Relaxed surfaces of Hf3C12Zr6Al6Bi2Na (R-3m)

Miller indices refer to the conventional cell with roughly a = 3.4 Å, c = 128.6 Å. A slab's termination, or an adsorbate's site, needn't be the most stable one. Unless it was free, the lattice is the bulk crystal's, which may come from another functional.

A (0001) slab (12 Al, 4 Bi, 24 C, 6 Hf, 2 Na and 12 Zr atoms), relaxed in r2SCAN:
60
Lattice="3.3606 0 0 0 5.8206 0 0 0 57.6894" pbc="T T F"
Na 0 0.006 7.38
Bi 1.68 0.987 10.07
Bi 0 3.87 10.056
Zr 1.68 2.913 12.571
Zr 0 5.82 12.569
C 0 1.941 13.751
C 1.68 4.851 13.752
Hf 1.68 0.973 15.137
Hf 0 3.88 15.133
C 0 0.004 16.455
C 1.68 2.909 16.46
Zr 0 1.947 17.731
Zr 1.68 4.847 17.707
C 0 3.879 19.244
C 1.68 0.976 19.342
Al 1.68 2.952 19.985
Al 0 5.784 19.969
Al 1.68 0.974 21.844
C 0 0.003 21.975
C 1.68 2.913 21.984
Al 0 3.884 22.106
Al 0 0.04 23.973
Al 1.68 2.874 23.99
C 0 3.885 24.621
C 1.68 0.969 24.718
Zr 1.68 4.854 26.23
Zr 0 1.933 26.251
C 1.68 2.913 27.503
C 0 5.818 27.5
Hf 1.68 0.97 28.845
Hf 0 3.88 28.845
C 0 1.943 30.19
C 1.68 4.848 30.186
Zr 0 0.008 31.438
Zr 1.68 2.906 31.459
C 1.68 0.971 32.971
C 0 3.875 33.068
Al 0 1.9 33.716
Al 1.68 4.887 33.7
Al 0 3.877 35.583
C 0 1.937 35.714
C 1.68 4.848 35.705
Al 1.68 0.966 35.845
Al 0 1.976 37.721
Al 1.68 4.808 37.704
C 1.68 0.965 38.347
C 0 3.881 38.445
Zr 1.68 2.914 39.982
Zr 0 5.813 39.958
C 0 1.936 41.235
C 1.68 4.852 41.23
Hf 1.68 0.967 42.552
Hf 0 3.881 42.557
C 0 -0.001 43.938
C 1.68 2.909 43.937
Zr 0 1.941 45.121
Zr 1.68 4.847 45.119
Bi 1.68 0.953 47.619
Bi 0 3.891 47.634
Na 0 1.934 50.309

A (01-12) slab (24 Al, 8 Bi, 48 C, 12 Hf, 4 Na and 24 Zr atoms), relaxed in r2SCAN with the first 72 atoms held:
120
Lattice="3.3606 0 0 0 42.7335 0 0 0 31.0335" pbc="T T F"
Hf 0 13.43 11.778
Bi 0 18.462 12.007
C 1.68 41.083 12.064
Zr 1.68 2.292 12.243
C 0 27.303 12.409
Zr 1.68 10.806 12.63
Zr 0 31.267 12.589
C 1.68 14.77 12.81
Zr 0 39.781 12.976
C 0 0.99 13.155
Bi 1.68 23.611 13.212
Al 0 4.503 13.315
C 0 6.505 13.406
Hf 1.68 28.643 13.441
Al 0 8.508 13.497
C 1.68 32.794 13.629
C 0 12.022 13.656
Zr 0 15.896 13.832
Al 1.68 35.477 13.751
C 1.68 38.167 13.874
Na 0 20.97 14.063
Hf 1.68 42.337 14.063
C 1.68 3.773 14.253
Zr 0 26.045 14.294
Al 1.68 6.463 14.375
C 1.68 9.147 14.497
C 0 29.918 14.47
Al 0 33.433 14.629
Hf 1.68 13.298 14.685
C 0 35.436 14.721
Al 0 37.437 14.811
Bi 1.68 18.33 14.914
C 0 40.951 14.971
Zr 0 2.16 15.15
C 1.68 27.17 15.316
Zr 0 10.673 15.537
Zr 1.68 31.135 15.496
C 0 14.638 15.717
Zr 1.68 39.648 15.883
C 1.68 0.857 16.062
Bi 0 23.478 16.119
Al 1.68 4.371 16.222
C 1.68 6.373 16.313
Hf 0 28.511 16.348
Al 1.68 8.376 16.404
C 0 32.662 16.537
C 1.68 11.89 16.564
Zr 1.68 15.764 16.74
Al 0 35.345 16.659
C 0 38.035 16.781
Na 1.68 20.838 16.97
Hf 0 42.205 16.97
C 0 3.641 17.16
Zr 1.68 25.913 17.201
Al 0 6.331 17.282
C 0 9.015 17.404
C 1.68 29.786 17.377
Al 1.68 33.301 17.537
Hf 0 13.165 17.593
C 1.68 35.303 17.628
Al 1.68 37.305 17.719
Bi 0 18.198 17.822
C 1.68 40.819 17.879
Zr 1.68 2.028 18.058
C 0 27.038 18.223
Zr 1.68 10.541 18.445
Zr 0 31.003 18.403
C 1.68 14.506 18.625
Zr 0 39.516 18.79
C 0 0.725 18.97
Bi 1.68 23.346 19.027
Hf 1.68 28.379 19.255
C 0 6.758 7.61
Al 0 4.819 7.73
Al 0 8.68 7.894
C 1.68 3.988 8.442
Al 1.68 6.73 8.534
Zr 0 26.597 8.55
C 1.68 9.431 8.683
Zr 0 2.424 9.487
C 1.68 27.589 9.492
Bi 0 23.893 9.559
Zr 0 10.9 9.853
C 1.68 1.111 10.272
Al 1.68 4.644 10.393
C 1.68 6.632 10.518
Al 1.68 8.622 10.58
C 1.68 12.183 10.727
Hf 0 28.758 10.737
Na 1.68 21.21 10.809
C 0 3.874 11.305
Hf 0 42.494 11.302
Zr 1.68 26.103 11.369
Al 0 6.584 11.471
C 0 9.316 11.552
C 1.68 30.068 11.575
C 0 11.74 19.458
C 1.68 32.492 19.482
Al 1.68 35.224 19.562
Zr 0 15.706 19.664
C 1.68 37.934 19.728
Hf 1.68 42.048 19.731
Na 0 20.599 20.225
Hf 1.68 13.05 20.296
C 0 29.625 20.307
Al 0 33.186 20.454
C 0 35.176 20.515
Al 0 37.165 20.64
C 0 40.698 20.762
Zr 1.68 30.909 21.18
C 0 14.219 21.541
Bi 1.68 17.915 21.475
Zr 1.68 39.384 21.546
C 0 32.377 22.35
Zr 1.68 15.211 22.483
Al 0 35.079 22.5
C 0 37.821 22.591
Al 1.68 33.128 23.14
Al 1.68 36.99 23.303
C 1.68 35.051 23.424

A (0001) slab (6 Al, 2 Bi, 12 C, 3 Hf, 1 Na and 6 Zr atoms), relaxed in r2SCAN with the first 25 atoms held:
30
Lattice="3.3606 0 0 -1.6803 2.9103 0 0 0 55.0906" pbc="T T F"
Hf 0 0 12.538
C 0 1.94 13.858
Zr 1.68 0.97 15.121
C 0 0 16.693
Al 0 1.94 17.376
Al 0 0 19.379
C 0 1.94 19.381
Al 0 1.94 21.385
C 0 0 22.072
Zr 1.68 0.97 23.643
C 0 1.94 24.903
Hf 0 0 26.246
C 1.68 0.97 27.589
Zr 0 1.94 28.849
C 0 0 30.42
Al 1.68 0.97 31.106
Al 0 0 33.113
C 1.68 0.97 33.11
Al 1.68 0.97 35.115
C 0 0 35.799
Zr 0 1.94 37.371
C 1.68 0.97 38.633
Hf 0 0 39.954
C 0 1.94 41.34
Zr 1.68 0.97 42.511
Bi 0 0 7.434
Zr 0 1.94 9.969
C 1.68 0.97 11.154
Bi 0 0 45.052
Na 1.68 0.97 47.93

A (01-15) slab (24 Al, 8 Bi, 48 C, 12 Hf, 4 Na and 24 Zr atoms), relaxed in r2SCAN with the first 75 atoms held:
120
Lattice="3.3606 0 0 1.6803 42.9641 0 0 0 31.2033" pbc="T T F"
Zr 1.68 30.377 11.936
Al 3.361 5.509 12.039
Bi 3.361 22.695 12.039
C 3.361 40.206 12.076
C 3.361 8.178 12.343
Zr 1.68 1.163 12.522
Hf 3.361 27.701 12.608
Na 1.68 20.003 12.71
Hf 3.361 12.306 12.812
Zr 1.68 38.844 12.898
C 3.361 31.829 13.077
Zr 1.68 25.051 13.283
C 1.68 42.765 13.344
Bi 3.361 17.312 13.38
Al 3.361 34.498 13.381
Zr 1.68 9.63 13.484
Al 3.361 3.296 13.741
C 1.68 28.903 13.721
C 3.361 37.174 13.685
C 1.68 13.574 13.932
C 3.361 5.287 13.967
Al 1.68 32.399 14.118
Al 3.361 7.279 14.193
Hf 3.361 41.321 14.156
C 1.68 34.391 14.345
C 3.361 26.105 14.38
C 1.68 2.504 14.627
C 3.361 10.775 14.59
Al 1.68 36.382 14.571
Zr 3.361 30.048 14.828
Al 1.68 5.18 14.931
Bi 1.68 22.367 14.931
Zr 3.361 14.627 15.028
C 1.68 39.877 14.968
C 1.68 7.849 15.234
Zr 3.361 0.834 15.414
Hf 1.68 27.372 15.5
Na 3.361 19.675 15.602
Hf 1.68 11.978 15.703
Zr 3.361 38.516 15.79
C 1.68 31.501 15.969
Zr 3.361 24.722 16.175
C 3.361 42.437 16.235
Bi 1.68 16.983 16.272
Al 1.68 34.17 16.272
Zr 3.361 9.302 16.376
Al 1.68 2.968 16.632
C 3.361 28.575 16.613
C 1.68 36.845 16.576
C 3.361 13.245 16.824
C 1.68 4.959 16.859
Al 3.361 32.07 17.01
Hf 1.68 40.993 17.047
Al 1.68 6.951 17.085
C 3.361 34.062 17.236
C 1.68 25.776 17.271
C 3.361 2.176 17.519
C 1.68 10.446 17.482
Al 3.361 36.054 17.463
Zr 1.68 29.719 17.719
Al 3.361 4.852 17.823
Bi 3.361 22.038 17.823
Zr 1.68 14.299 17.92
C 3.361 39.548 17.86
C 3.361 7.521 18.126
Zr 1.68 0.506 18.305
Hf 3.361 27.044 18.392
Na 1.68 19.346 18.493
Hf 3.361 11.649 18.595
Zr 1.68 38.187 18.681
C 3.361 31.172 18.861
C 1.68 42.108 19.127
Bi 3.361 16.655 19.164
Al 3.361 33.841 19.164
Zr 1.68 8.973 19.267
Zr 1.68 26.154 7.514
Al 3.361 3.987 8.188
C 3.361 5.93 8.203
Bi 1.68 23.399 8.266
Al 3.361 7.825 8.627
C 3.361 26.992 8.589
C 1.68 3.113 8.845
Al 1.68 5.831 9.122
Na 3.361 20.919 9.287
C 1.68 8.523 9.469
Zr 3.361 1.479 9.781
Hf 1.68 28.023 9.928
Zr 3.361 25.323 10.342
C 1.68 0.116 10.475
Zr 3.361 9.898 10.732
Al 1.68 3.631 10.84
C 3.361 29.261 10.853
C 1.68 5.603 11.093
Al 1.68 7.581 11.304
Hf 1.68 41.663 11.412
C 1.68 26.437 11.479
C 3.361 2.797 11.692
C 1.68 11.129 11.681
C 1.68 28.222 19.523
C 3.361 36.553 19.511
C 1.68 12.903 19.71
Hf 3.361 40.651 19.791
Al 1.68 31.768 19.898
C 1.68 33.747 20.11
C 3.361 10.09 20.359
Al 1.68 35.719 20.365
Zr 3.361 29.451 20.47
C 1.68 39.234 20.728
Zr 3.361 14.012 20.833
Hf 1.68 11.335 21.283
Zr 3.361 37.87 21.423
C 1.68 30.831 21.735
Al 1.68 33.512 22.08
C 1.68 36.24 22.358
C 3.361 12.41 22.602
Al 3.361 31.524 22.579
Bi 1.68 16.064 22.7
C 3.361 33.42 23.001
Al 3.361 35.363 23.013
Zr 1.68 13.316 23.626

A (01-18) slab (24 Al, 8 Bi, 48 C, 12 Hf, 4 Na and 24 Zr atoms), relaxed in r2SCAN with the first 62 atoms held:
120
Lattice="3.3606 0 0 0 43.3891 0 0 0 29.4871" pbc="T T F"
Zr 1.68 0.305 11.869
Zr 0 38.399 11.892
C 0 28.425 12.051
Al 1.68 34.03 12.084
C 0 7.317 12.157
Zr 1.68 14.094 12.403
C 1.68 25.589 12.521
C 1.68 36.68 12.565
C 0 42.282 12.598
Al 0 31.886 12.68
Bi 0 21.822 12.822
Hf 0 11.405 12.9
C 0 33.859 13.038
Al 0 2.353 13.227
Zr 1.68 29.493 13.231
Na 1.68 19.092 13.312
Hf 1.68 40.786 13.312
Zr 1.68 8.69 13.393
Al 0 35.831 13.397
C 0 4.325 13.585
Hf 0 26.779 13.723
Bi 0 16.361 13.801
Al 0 6.297 13.944
C 0 39.291 14.026
C 1.68 1.504 14.058
C 1.68 12.595 14.103
Zr 1.68 24.09 14.22
Al 1.68 4.153 14.54
C 0 30.867 14.466
C 0 9.759 14.573
Zr 0 43.174 14.732
Zr 1.68 37.878 14.755
C 1.68 27.904 14.914
Al 0 33.51 14.947
C 1.68 6.796 15.021
Zr 0 13.573 15.267
C 0 25.068 15.384
C 0 36.159 15.429
Al 1.68 31.366 15.543
C 1.68 41.761 15.461
Bi 1.68 21.302 15.686
Hf 1.68 10.884 15.764
C 1.68 33.338 15.902
Al 1.68 1.832 16.09
Zr 0 28.973 16.094
Na 0 18.571 16.175
Hf 0 40.266 16.175
Zr 0 8.17 16.256
Al 1.68 35.31 16.26
C 1.68 3.804 16.449
Hf 1.68 26.258 16.587
Bi 1.68 15.841 16.665
Al 1.68 5.777 16.807
C 0 0.983 16.922
C 1.68 38.771 16.889
C 0 12.074 16.966
Zr 0 23.569 17.084
C 1.68 30.346 17.33
Al 0 3.633 17.403
C 1.68 9.238 17.436
Zr 0 37.358 17.619
Zr 1.68 42.653 17.595
Al 0 3.442 7.758
C 0 5.355 7.876
Zr 1.68 9.678 7.918
Al 0 7.323 7.987
C 1.68 2.469 8.347
Zr 1.68 25.414 8.598
Al 1.68 5.306 8.797
C 0 10.767 8.92
Zr 0 0.84 9.15
Bi 1.68 22.605 9.246
C 1.68 7.892 9.283
C 0 26.257 9.664
C 1.68 42.801 9.774
Na 0 19.774 10.079
Hf 1.68 11.874 10.206
Al 1.68 2.92 10.366
Zr 0 9.144 10.582
Hf 0 41.311 10.59
C 1.68 4.872 10.736
Bi 1.68 16.922 10.776
C 0 1.968 11.147
Al 1.68 6.835 11.065
Hf 1.68 27.27 11.057
C 1.68 39.829 11.156
C 0 13.064 11.28
Zr 0 24.546 11.328
Al 0 4.79 11.703
C 1.68 10.287 11.732
C 1.68 31.855 11.803
C 0 5.808 17.684
C 0 27.376 17.755
Al 1.68 32.873 17.784
Zr 1.68 13.117 18.159
C 1.68 24.599 18.207
C 1.68 35.695 18.34
C 0 41.224 18.331
Hf 0 10.393 18.43
Al 0 30.828 18.422
Bi 0 20.741 18.711
C 0 32.791 18.751
Zr 1.68 28.519 18.905
Hf 1.68 39.741 18.897
Al 0 34.743 19.121
Hf 0 25.789 19.281
Na 1.68 17.889 19.408
C 0 38.251 19.713
C 1.68 11.406 19.823
Bi 0 15.058 20.241
C 0 29.771 20.204
Zr 1.68 36.823 20.337
C 1.68 26.896 20.567
Al 0 32.357 20.69
Zr 0 12.249 20.889
C 0 35.194 21.14
Al 1.68 30.34 21.5
Zr 0 27.985 21.569
C 1.68 32.308 21.611
Al 1.68 34.221 21.729
